Relaxed surfaces of Ba2MgC6O6N6 (R-3)

Miller indices refer to the conventional cell with roughly a = 7.0 Å, c = 17.0 Å. A slab's termination, or an adsorbate's site, needn't be the most stable one. Unless it was free, the lattice is the bulk crystal's, which may come from another functional.

A (0001) slab (4 Ba, 12 C, 2 Mg, 12 N and 12 O atoms), relaxed in r2SCAN:
42
Lattice="6.9857 0 0 -3.4929 6.0498 0 0 0 25.4427" pbc="T T F"
Ba 0 0 8.317
C 3.854 0.735 8.537
N 2.54 1.029 8.511
N 4.824 1.685 8.511
C 2.203 2.345 8.537
C 4.422 2.97 8.537
N 3.114 3.335 8.511
O 0.955 2.618 8.622
O -1.704 3.914 8.622
O 0.748 5.568 8.622
Mg 0 4.033 9.777
N 5.664 0.368 11.209
N 0.979 0.961 11.209
C -0.328 1.291 11.222
O -0.674 2.528 11.224
O 1.64 4.202 11.224
N 3.835 4.722 11.209
C 2.539 5.12 11.222
O -0.966 5.369 11.224
C -2.21 5.689 11.222
Ba 3.493 2.017 11.885
Ba 0 4.033 13.558
C 5.703 0.361 14.22
O 4.459 0.681 14.219
C 0.954 0.93 14.22
N -0.342 1.328 14.233
O 1.853 1.848 14.219
O 4.167 3.521 14.219
C 3.821 4.758 14.22
N 2.514 5.089 14.233
N -2.171 5.682 14.233
Mg 3.493 2.017 15.666
O 2.744 0.482 16.821
O 5.196 2.136 16.821
O 2.538 3.432 16.821
N 0.379 2.715 16.931
C -0.93 3.08 16.906
C 1.29 3.705 16.906
N -1.331 4.364 16.931
N 0.952 5.02 16.931
C -0.361 5.315 16.906
Ba 0 0 17.125

A (01-15) slab (8 Ba, 24 C, 4 Mg, 24 N and 24 O atoms), relaxed in r2SCAN:
84
Lattice="6.9857 0 0 3.4929 11.5621 0 0 0 26.8272" pbc="T T F"
O 2.783 4.796 8.108
O 8.785 10.881 8.106
N 6.576 10.394 8.244
C 7.878 10.058 8.413
C 3.135 3.633 8.508
N 4.447 3.305 8.607
C 5.66 9.499 8.619
O 4.407 9.788 8.571
N 2.145 2.764 8.861
Ba 7 4.438 8.872
N 8.243 8.86 8.99
N 5.959 8.25 9.117
Mg 10.392 11.475 9.115
C 4.73 2.141 9.239
C 7.259 8.019 9.341
O 5.99 1.85 9.396
Ba 3.409 7.19 9.353
C 2.513 1.645 9.509
N 3.799 1.331 9.766
O 1.598 0.853 9.976
O 7.615 6.912 9.952
O 5.326 5.509 10.88
O 9.774 10.932 10.988
N 3.135 5.068 11.188
C 4.428 4.708 11.348
O 7.941 4.468 11.453
C 3.145 9.815 11.531
C 2.212 4.2 11.629
N 4.453 9.532 11.646
Ba 6.965 10.805 11.601
Mg 6.981 6.311 11.93
N 9.144 8.996 11.949
N 4.807 3.574 11.96
Ba 6.976 1.808 12.183
N 2.513 3.044 12.257
C 4.77 8.371 12.266
C 3.821 2.762 12.408
O 6.02 8.103 12.409
C 2.544 7.861 12.56
N 3.841 7.513 12.728
O 4.175 1.675 13.001
O 8.636 7.052 13.013
O 1.843 0.245 13.814
O 6.303 5.622 13.826
N 10.13 11.346 14.099
C 4.441 10.998 14.268
C 6.658 4.534 14.419
O 7.951 10.755 14.418
N 7.965 4.253 14.57
Ba 3.503 5.488 14.644
C 9.201 10.487 14.561
Mg 3.498 0.986 14.898
N 5.672 3.722 14.867
N 4.827 9.863 14.879
C 1.281 3.097 15.198
Ba 7.006 8.054 15.226
N 9.519 9.326 15.181
C 3.84 9.043 15.296
O 2.537 2.829 15.374
C 6.051 2.588 15.479
N 7.344 2.229 15.639
O 4.198 7.927 15.839
O 5.153 1.787 15.947
O 2.864 0.385 16.875
O 8.881 6.444 16.851
N 6.679 5.965 17.061
C 7.966 5.652 17.319
O 4.488 5.446 17.431
Ba 0.084 0.107 17.474
C 6.712 10.839 17.486
C 5.749 5.155 17.588
Mg 3.579 7.384 17.712
N 8.012 10.609 17.711
N 5.728 9.998 17.837
Ba 3.478 2.859 17.955
N 8.334 4.533 17.966
N 6.032 3.991 18.22
C 8.311 9.36 18.208
C 7.343 3.664 18.32
O 9.565 9.07 18.256
C 6.093 8.801 18.414
N 7.396 8.464 18.583
O 7.696 2.501 18.719
O 5.186 7.977 18.722
